Relaxed surfaces of LaAl3O6 (C2/c)

Miller indices refer to the conventional cell with roughly a = 10.9 Å, b = 9.0 Å, c = 6.3 Å, beta = 119.1°. A slab's termination, or an adsorbate's site, needn't be the most stable one. Unless it was free, the lattice is the bulk crystal's, which may come from another functional.

A (10-1) slab (24 Al, 8 La and 48 O atoms), relaxed in r2SCAN+rVV10:
80
Lattice="8.8516 0 0 0 9.437 0 0 0 27.6637" pbc="T T F"
O 6.886 3.502 7.882
O 6.391 8.22 7.882
O 8.6 0.845 8.187
O 4.678 5.563 8.187
Al 7.876 2.383 8.697
Al 5.401 7.101 8.697
Al 5.985 4.572 8.841
Al 7.292 9.291 8.841
La 1.963 0.118 9.232
La 2.463 4.837 9.232
O 0.296 3.263 9.503
O 4.13 7.981 9.503
O 3.485 1.642 9.59
O 0.941 6.36 9.59
O 6.561 1.3 9.746
O 6.717 6.019 9.746
O 5.349 3.73 10.254
O 7.928 8.448 10.254
Al 4.992 2.021 10.386
Al 8.286 6.739 10.386
O 0.61 1.148 11.234
Al 0.615 2.914 11.182
O 3.816 5.867 11.234
Al 3.81 7.633 11.182
O 2.118 3.782 11.285
O 2.308 8.5 11.285
La 7.1 0.183 12.183
O 5.152 1.779 12.191
La 6.177 4.901 12.183
O 8.125 6.498 12.191
Al 1.54 0.174 12.339
Al 2.886 4.893 12.339
O 8.368 3.48 12.406
O 4.909 8.199 12.406
O 2.487 1.227 13.303
O 1.939 5.945 13.303
O 3.843 3.932 13.429
O 0.583 8.651 13.429
Al 3.949 2.17 13.487
Al 0.477 6.889 13.487
O 8.269 1.466 14.235
Al 8.375 3.228 14.177
O 5.009 6.184 14.235
Al 4.903 7.946 14.177
O 6.913 4.171 14.36
O 6.365 8.89 14.36
Al 7.312 0.505 15.325
O 3.943 1.918 15.258
Al 5.966 5.224 15.325
O 0.483 6.636 15.258
La 1.751 0.496 15.48
O 0.727 3.619 15.473
La 2.674 5.215 15.48
O 3.699 8.337 15.473
O 6.544 1.616 16.379
O 5.035 4.249 16.43
O 6.733 6.334 16.379
O 8.242 8.968 16.43
Al 5.041 2.484 16.482
Al 8.236 7.202 16.482
Al 0.566 3.377 17.278
Al 3.86 8.096 17.278
O 0.923 1.668 17.41
O 3.502 6.387 17.41
O 2.135 4.098 17.917
O 2.291 8.816 17.917
O 7.911 3.756 18.073
O 5.366 8.474 18.073
O 4.722 2.135 18.161
O 8.555 6.854 18.161
La 6.889 0.561 18.431
La 6.389 5.28 18.431
Al 1.559 0.825 18.823
Al 2.867 5.544 18.823
Al 3.451 3.015 18.967
Al 0.975 7.733 18.967
O 4.174 4.553 19.477
O 0.252 9.272 19.477
O 2.46 1.896 19.781
O 1.966 6.614 19.781

A (110) slab (12 Al, 4 La and 24 O atoms), relaxed in r2SCAN+rVV10:
40
Lattice="6.2165 0 0 2.5926 6.4487 0 0 0 27.2427" pbc="T T F"
O 3.317 0.717 7.873
O 1.864 4.259 8.002
O 4.968 3.331 8.358
Al 3.528 4.24 8.381
Al 6.666 3.6 8.841
La 5.098 0.531 9.064
Al 2.112 0.773 9.075
O 0.839 1.937 9.176
O 3.785 5.722 9.21
O 6.603 4.71 10.235
O 3.088 0.851 10.562
O 2.697 3.674 11.442
Al 7.691 4.876 11.601
O 8.643 6.352 11.574
La 4.608 5.118 11.717
Al 3.135 2.033 11.858
O 4.88 2.387 12.096
Al 6.182 1.32 12.628
O 1.789 1.38 12.866
O 6.621 5.042 12.934
O 5.812 1.033 14.309
O 4.427 4.694 14.377
Al 6.251 4.755 14.615
O 7.553 3.687 15.147
Al 3.081 4.041 15.385
La 1.609 0.956 15.526
Al 4.742 1.199 15.641
O 6.382 6.172 15.669
O 3.52 2.4 15.801
O 3.129 5.224 16.68
O 5.83 1.365 17.008
O 2.432 0.353 18.032
O 5.378 4.138 18.067
Al 4.104 5.302 18.167
La 7.335 5.544 18.179
Al 5.767 2.475 18.402
Al 2.688 1.834 18.862
O 1.249 2.744 18.884
O 4.353 1.816 19.24
O 2.9 5.358 19.37

A (10-1) slab (36 Al, 12 La and 72 O atoms), relaxed in r2SCAN+rVV10 with the first 40 atoms held:
120
Lattice="8.8516 0 0 0 9.437 0 0 0 33.8429" pbc="T T F"
Al 8.337 3.157 13.999
Al 4.94 7.876 13.999
O 8.154 1.424 14.267
O 6.937 4.135 14.342
O 5.123 6.143 14.267
O 6.341 8.853 14.342
O 0.641 3.601 15.282
O 3.785 8.32 15.282
La 1.631 0.51 15.377
Al 7.16 0.51 15.377
La 2.795 5.228 15.377
Al 6.118 5.228 15.377
O 3.785 2.136 15.471
O 0.641 6.855 15.471
O 6.341 1.603 16.412
O 6.937 6.322 16.412
O 5.123 4.313 16.486
O 8.154 9.032 16.486
Al 4.94 2.58 16.754
Al 8.337 7.299 16.754
Al 0.514 3.497 17.089
Al 3.911 8.215 17.089
O 0.697 1.764 17.357
O 1.915 4.474 17.431
O 3.728 6.482 17.357
O 2.511 9.193 17.431
O 8.211 3.941 18.372
O 5.067 8.66 18.372
Al 1.692 0.849 18.466
La 7.221 0.849 18.466
Al 2.734 5.568 18.466
La 6.056 5.568 18.466
O 5.067 2.476 18.56
O 8.211 7.194 18.56
O 2.511 1.943 19.501
O 1.915 6.661 19.501
O 3.728 4.653 19.576
O 0.697 9.372 19.576
Al 3.911 2.92 19.844
Al 0.514 7.639 19.844
O 6.895 3.432 7.917
O 6.382 8.15 7.917
O 8.572 0.732 8.17
O 4.705 5.451 8.17
Al 7.892 2.284 8.666
Al 5.386 7.002 8.666
Al 5.99 4.485 8.889
Al 7.288 9.203 8.889
La 1.969 0.069 9.22
La 2.456 4.788 9.22
O 0.398 3.109 9.387
O 4.028 7.828 9.387
O 3.526 1.506 9.696
O 0.9 6.225 9.696
O 6.582 1.231 9.807
O 6.695 5.95 9.807
O 5.314 3.659 10.286
O 7.963 8.378 10.286
Al 5.011 1.952 10.496
Al 8.266 6.671 10.496
Al 0.603 2.832 11.093
Al 3.823 7.55 11.093
O 0.669 1.082 11.23
O 3.757 5.8 11.23
O 2.062 3.73 11.276
O 2.363 8.448 11.276
La 7.189 0.167 12.216
O 8.253 3.342 12.244
La 6.088 4.886 12.216
O 5.025 8.06 12.244
Al 1.641 0.14 12.321
O 5.187 1.771 12.319
Al 2.785 4.858 12.321
O 8.09 6.49 12.319
O 2.579 1.19 13.309
O 1.846 5.908 13.309
O 3.806 3.942 13.403
O 0.619 8.66 13.403
Al 3.976 2.196 13.635
Al 0.449 6.914 13.635
Al 8.402 3.881 20.208
Al 4.875 8.6 20.208
O 8.232 2.136 20.44
O 5.045 6.854 20.44
O 6.272 0.169 20.534
O 7.005 4.888 20.534
Al 7.211 1.219 21.522
O 0.761 4.306 21.524
Al 6.067 5.937 21.522
O 3.665 9.025 21.524
La 1.663 1.192 21.627
O 3.827 2.736 21.598
La 2.763 5.91 21.627
O 0.599 7.454 21.598
O 8.183 0.277 22.613
O 6.488 2.348 22.567
O 5.094 4.996 22.613
O 6.789 7.066 22.567
Al 5.029 3.245 22.75
Al 8.249 7.964 22.75
Al 0.585 4.125 23.347
Al 3.84 8.844 23.347
O 0.888 2.418 23.557
O 3.537 7.136 23.557
O 2.27 0.127 24.036
O 2.156 4.846 24.036
O 7.951 4.571 24.147
O 5.326 9.289 24.147
O 4.824 2.968 24.456
O 8.454 7.686 24.456
La 6.882 1.289 24.623
La 6.395 6.008 24.623
Al 1.564 1.593 24.954
Al 2.862 6.311 24.954
Al 3.466 3.794 25.177
Al 0.96 8.512 25.177
O 0.279 0.626 25.673
O 4.146 5.345 25.673
O 2.469 2.645 25.926
O 1.956 7.364 25.926
